Relaxed crystal structures

Cd2Ga3P3Se2 (P63/mmc), relaxed in r2SCAN+rVV10:
{"group": "P6_3/mmc", "cell": {"a": 4.066, "c": 32.094}, "sites": [["Cd", "4e", 0, 0, 0.0744], ["Ga", "2b", 0, 0, 0.25], ["Ga", "4f", "1/3", "2/3", 0.1715], ["P", "2c", "1/3", "2/3", 0.25], ["P", "4e", 0, 0, 0.157], ["Se", "4f", "1/3", "2/3", 0.0413]]}

Cd2Ga3P3Se2 (Imm2), relaxed in r2SCAN+rVV10:
{"group": "Imm2", "cell": {"a": 3.938, "b": 20.517, "c": 5.675}, "sites": [["Ga", "2a", 0, 0, 0], ["P", "2b", 0, 0.5, 0.7399], ["Ga", "4d", 0, 0.5875, 0.0139], ["P", "4d", 0, 0.0904, 0.7439], ["Cd", "4d", 0, 0.1898, 0.9967], ["Se", "4d", 0, 0.6921, 0.8047]]}

Cd2Ga3P3Se2 (Imm2), no spin, relaxed in r2SCAN+rVV10:
{"group": "Imm2", "cell": {"a": 3.957, "b": 62.501, "c": 5.558}, "sites": [["Ga", "2a", 0, 0, 0], ["P", "2b", 0, 0.5, 0.745], ["Ga", "4d", 0, 0.5303, -0.0002], ["P", "4d", 0, 0.0305, 0.745], ["Ga", "4d", 0, 0.0609, 0.0003], ["P", "4d", 0, 0.5607, 0.7452], ["Ga", "4d", 0, 0.591, 0.0004], ["P", "4d", 0, 0.0913, 0.7426], ["Ga", "4d", 0, 0.1203, 0.0145], ["P", "4d", 0, 0.6209, 0.7451], ["Cd", "4d", 0, 0.6538, 0.9968], ["Se", "4d", 0, 0.155, 0.8078], ["Cd", "4d", 0, 0.1927, 1.0243], ["Se", "4d", 0, 0.6931, 0.8267], ["Cd", "4d", 0, 0.7313, 1.0203], ["Se", "4d", 0, 0.2307, 0.8233]]}

Cd2Ga3P3Se2 (C2), relaxed in r2SCAN+rVV10:
{"group": "C2", "cell": {"a": 12.805, "b": 5.733, "c": 9.059, "beta": 136.1}, "sites": [["Ga", "2a", 0, 0, 0], ["Cd", "4c", 0.4221, 0.0159, 0.2315], ["Ga", "4c", 0.8029, 0.0313, 0.4171], ["Se", "4c", 0.196, 0.2703, 0.1143], ["P", "4c", 0.6105, 0.2849, 0.3039], ["P", "2b", 0, 0.2222, 0.5]]}

Cd2Ga3P3Se2 (P-42m), relaxed in r2SCAN+rVV10:
{"group": "P-42m", "cell": {"a": 5.607, "c": 58.682}, "sites": [["Ga", "1a", 0, 0, 0], ["Ga", "1d", 0.5, 0.5, 0], ["P", "4n", 0.25, 0.25, 0.0225], ["Ga", "4m", 0, 0.5, 0.045], ["P", "4n", 0.2499, 0.2499, 0.9325], ["Ga", "2g", 0, 0, 0.0901], ["Ga", "2h", 0.5, 0.5, 0.09], ["P", "4n", 0.2503, 0.2503, 0.1125], ["Ga", "4m", 0, 0.5, 0.135], ["P", "4n", 0.2489, 0.2489, 0.8425], ["Ga", "2g", 0, 0, 0.1804], ["Ga", "2h", 0.5, 0.5, 0.1797], ["P", "4n", 0.2533, 0.2533, 0.2025], ["Ga", "4m", 0, 0.5, 0.2251], ["P", "4n", 0.2408, 0.2408, 0.7525], ["Ga", "2g", 0, 0, 0.2697], ["Cd", "2h", 0.5, 0.5, 0.271], ["Se", "4n", 0.2323, 0.2323, 0.2978], ["Cd", "4m", 0, 0.5, 0.3267], ["Se", "4n", 0.2546, 0.2546, 0.6444], ["Cd", "2g", 0, 0, 0.3837], ["Cd", "2h", 0.5, 0.5, 0.3852], ["Se", "4n", 0.2465, 0.2465, 0.4133], ["Cd", "4m", 0, 0.5, 0.4422], ["Se", "4n", 0.2501, 0.2501, 0.5289], ["Cd", "1c", 0, 0, 0.5], ["Cd", "1b", 0.5, 0.5, 0.5]]}

Cd2Ga3P3Se2 (P21), relaxed in r2SCAN+rVV10:
{"group": "P2_1", "cell": {"a": 3.923, "b": 6.325, "c": 74.489, "beta": 89.22}, "sites": [["Ga", "2a", -0.0037, -0.0101, 0.0147], ["P", "2a", -0.0041, 0.3645, 0.0151], ["Ga", "2a", 0.4921, 0.4899, 0.0295], ["P", "2a", 0.4925, 0.8645, 0.0291], ["Ga", "2a", 0.4848, -0.0101, 0.0589], ["P", "2a", 0.4841, 0.3645, 0.0592], ["Ga", "2a", -0.0198, 0.4899, 0.0737], ["P", "2a", -0.0188, 0.8646, 0.0733], ["Ga", "2a", -0.0262, -0.0101, 0.103], ["P", "2a", -0.0282, 0.3646, 0.1034], ["Ga", "2a", 0.4678, 0.4899, 0.1178], ["P", "2a", 0.4703, 0.8646, 0.1174], ["Ga", "2a", 0.4638, -0.0101, 0.1472], ["P", "2a", 0.4582, 0.3645, 0.1476], ["Ga", "2a", -0.0462, 0.49, 0.162], ["P", "2a", -0.0393, 0.8646, 0.1616], ["Ga", "2a", -0.0432, -0.0102, 0.1914], ["P", "2a", -0.0604, 0.3643, 0.1917], ["Ga", "2a", 0.4337, 0.49, 0.2061], ["P", "2a", 0.4551, 0.8644, 0.2058], ["Ga", "2a", 0.4527, -0.0126, 0.2357], ["P", "2a", 0.4147, 0.3646, 0.2359], ["Ga", "2a", 0.906, 0.5, 0.25], ["P", "2a", -0.0462, 0.869, 0.251], ["Cd", "2a", 0.1775, 0.0598, 0.279], ["Se", "2a", 0.7135, 0.361, 0.2798], ["Cd", "2a", 0.8332, 0.5893, 0.3084], ["Se", "2a", 0.324, 0.8654, 0.3088], ["Cd", "2a", 0.2777, 0.0939, 0.3381], ["Se", "2a", 0.7809, 0.3675, 0.338], ["Cd", "2a", 0.7858, 0.5933, 0.3675], ["Se", "2a", 0.2848, 0.8672, 0.3675], ["Cd", "2a", 0.2731, 0.0934, 0.3969], ["Se", "2a", 0.7735, 0.3674, 0.3969], ["Cd", "2a", 0.7675, 0.5935, 0.4264], ["Se", "2a", 0.2674, 0.8674, 0.4264], ["Cd", "2a", 0.26, 0.0936, 0.4558], ["Se", "2a", 0.7601, 0.3676, 0.4558], ["Cd", "2a", 0.7534, 0.5937, 0.4853], ["Se", "2a", 0.2534, 0.8676, 0.4853]]}

Cd2Ga3P3Se2 (Cmc21), relaxed in r2SCAN+rVV10:
{"group": "Cmc2_1", "cell": {"a": 3.924, "b": 147.324, "c": 6.359}, "sites": [["Cd", "4a", 0, 0.1424, 0], ["Cd", "4a", 0, 0.1826, 0.3673], ["Cd", "4a", 0, 0.2127, 0.3635], ["Cd", "4a", 0, 0.2424, 0.3629], ["Cd", "4a", 0, 0.2721, 0.3623], ["Cd", "4a", 0, 0.3015, 0.3604], ["Cd", "4a", 0, 0.3308, 0.3677], ["Cd", "4a", 0, 0.3465, 0.9822], ["Ga", "4a", 0, 0.0074, 0.9891], ["Ga", "4a", 0, 0.0372, 0.4891], ["Ga", "4a", 0, 0.052, 0.9892], ["Ga", "4a", 0, 0.0819, 0.4891], ["Ga", "4a", 0, 0.0966, 0.9897], ["Ga", "4a", 0, 0.126, 0.4793], ["Ga", "4a", 0, 0.381, 0.4906], ["Ga", "4a", 0, 0.3958, 0.9889], ["Ga", "4a", 0, 0.4257, 0.4893], ["Ga", "4a", 0, 0.4405, 0.9892], ["Ga", "4a", 0, 0.4703, 0.4891], ["Ga", "4a", 0, 0.4851, 0.9891], ["P", "4a", 0, 0.0076, 0.6152], ["P", "4a", 0, 0.037, 0.1152], ["P", "4a", 0, 0.0522, 0.6152], ["P", "4a", 0, 0.0816, 0.1153], ["P", "4a", 0, 0.0969, 0.6156], ["P", "4a", 0, 0.1262, 0.1127], ["P", "4a", 0, 0.3808, 0.117], ["P", "4a", 0, 0.3961, 0.6152], ["P", "4a", 0, 0.4254, 0.1153], ["P", "4a", 0, 0.4407, 0.6152], ["P", "4a", 0, 0.4701, 0.1152], ["P", "4a", 0, 0.4853, 0.6152], ["Se", "4a", 0, 0.142, 0.5834], ["Se", "4a", 0, 0.1675, 0.5818], ["Se", "4a", 0, 0.1978, 0.5886], ["Se", "4a", 0, 0.2276, 0.5896], ["Se", "4a", 0, 0.2573, 0.5902], ["Se", "4a", 0, 0.2869, 0.5908], ["Se", "4a", 0, 0.3162, 0.5943], ["Se", "4a", 0, 0.346, 0.5744]]}

Cd2Ga3P3Se2 (Cmc21), no spin, relaxed in r2SCAN+rVV10:
{"group": "Cmc2_1", "cell": {"a": 3.915, "b": 149.81, "c": 6.311}, "sites": [["Ga", "4a", 0, 0.0073, 0.99], ["Ga", "4a", 0, 0.0367, 0.4899], ["Ga", "4a", 0, 0.0513, 0.9898], ["Ga", "4a", 0, 0.0806, 0.4892], ["Ga", "4a", 0, 0.0954, 0.9901], ["Ga", "4a", 0, 0.1244, 0.4714], ["Ga", "4a", 0, 0.3824, 0.4935], ["Ga", "4a", 0, 0.3975, 0.9891], ["Ga", "4a", 0, 0.4267, 0.4897], ["Ga", "4a", 0, 0.4414, 0.9897], ["Ga", "4a", 0, 0.4707, 0.49], ["Ga", "4a", 0, 0.4853, 0.99], ["P", "4a", 0, 0.0075, 0.6151], ["P", "4a", 0, 0.0365, 0.115], ["P", "4a", 0, 0.0514, 0.6149], ["P", "4a", 0, 0.0806, 0.1145], ["P", "4a", 0, 0.0954, 0.615], ["P", "4a", 0, 0.1254, 0.1022], ["P", "4a", 0, 0.3827, 0.1138], ["P", "4a", 0, 0.3974, 0.6142], ["P", "4a", 0, 0.4266, 0.1148], ["P", "4a", 0, 0.4415, 0.6148], ["P", "4a", 0, 0.4705, 0.1151], ["P", "4a", 0, 0.4855, 0.6151], ["Cd", "4a", 0, 0.14, 0.8871], ["Se", "4a", 0, 0.3608, 0.0893], ["Cd", "4a", 0, 0.3457, 0.8812], ["Se", "4a", 0, 0.1548, 0.1025], ["Cd", "4a", 0, 0.1694, 0.8737], ["Se", "4a", 0, 0.3307, 0.0991], ["Cd", "4a", 0, 0.3161, 0.8747], ["Se", "4a", 0, 0.184, 0.0998], ["Cd", "4a", 0, 0.1987, 0.8744], ["Se", "4a", 0, 0.3014, 0.0995], ["Cd", "4a", 0, 0.2867, 0.8746], ["Se", "4a", 0, 0.2133, 0.0997], ["Cd", "4a", 0, 0.228, 0.8744], ["Se", "4a", 0, 0.272, 0.0995], ["Cd", "4a", 0, 0.2574, 0.8745], ["Se", "4a", 0, 0.2427, 0.0995]]}

Cd2Ga3P3Se2 (P21), relaxed in r2SCAN+rVV10:
{"group": "P2_1", "cell": {"a": 16.081, "b": 6.485, "c": 20.351, "beta": 119.74}, "sites": [["Ga", "2a", 0.079, -0.011, 0.1256], ["P", "2a", 0.0793, 0.3612, 0.1252], ["Ga", "2a", 0.8385, -0.0109, 0.9368], ["P", "2a", 0.8409, 0.3612, 0.9379], ["Ga", "2a", 0.0812, -0.0109, 0.9365], ["P", "2a", 0.0809, 0.3612, 0.9375], ["Ga", "2a", 0.8417, -0.0118, 0.7492], ["P", "2a", 0.8412, 0.3585, 0.7475], ["Ga", "2a", 0.3184, -0.0117, 0.1247], ["P", "2a", 0.3239, 0.3591, 0.1265], ["Ga", "2a", 0.8391, -0.0117, 0.1255], ["P", "2a", 0.835, 0.359, 0.1258], ["Ga", "2a", 0.0746, -0.0013, 0.3089], ["P", "2a", 0.0756, 0.3601, 0.3106], ["Ga", "2a", 0.3138, -0.0013, 0.3084], ["P", "2a", 0.3168, 0.3604, 0.3137], ["Ga", "2a", 0.3216, 0, 0.9426], ["P", "2a", 0.3193, 0.3617, 0.9353], ["Ga", "2a", 0.0787, -0.0014, 0.7516], ["P", "2a", 0.079, 0.3599, 0.7502], ["Ga", "2a", 0.607, -0.0004, 0.9433], ["P", "2a", 0.5999, 0.3614, 0.9363], ["Ga", "2a", 0.6089, -0.002, 0.7502], ["P", "2a", 0.608, 0.3596, 0.7514], ["Cd", "2a", 0.5715, 0.976, 0.1143], ["Se", "2a", 0.5681, 0.3914, 0.1094], ["Cd", "2a", 0.5585, 0.992, 0.323], ["Se", "2a", 0.5628, 0.4, 0.3264], ["Cd", "2a", 0.5929, 0.9855, 0.5517], ["Se", "2a", 0.5886, 0.3928, 0.5568], ["Cd", "2a", 0.8411, 0.9903, 0.3191], ["Se", "2a", 0.8393, 0.3977, 0.3197], ["Cd", "2a", 0.8459, 0.9888, 0.5569], ["Se", "2a", 0.8468, 0.3957, 0.5556], ["Cd", "2a", 0.0839, 1, 0.5347], ["Se", "2a", 0.0945, 0.4009, 0.5383], ["Cd", "2a", 0.3355, 1.0004, 0.5259], ["Se", "2a", 0.334, 0.4015, 0.5339], ["Cd", "2a", 0.3444, 1.0006, 0.7467], ["Se", "2a", 0.3396, 0.4028, 0.7402]]}

Cd2Ga3P3Se2 (Pca21), relaxed in r2SCAN+rVV10:
{"group": "Pca2_1", "cell": {"a": 6.776, "b": 20.897, "c": 6.458}, "sites": [["Cd", "4a", 0.0794, 0.1765, 0], ["Cd", "4a", 0.1072, 0.9405, 0.0224], ["Ga", "4a", 0.0833, 0.5461, 1.0015], ["Ga", "4a", 0.0839, 0.365, 0.002], ["Ga", "4a", 0.0971, 0.7226, 0.0099], ["P", "4a", 0.0865, 0.5445, 0.3735], ["P", "4a", 0.0853, 0.7242, 0.3726], ["P", "4a", 0.088, 0.363, 0.3727], ["Se", "4a", 0.0212, 0.9434, 0.4163], ["Se", "4a", 0.0406, 0.173, 0.4084]]}
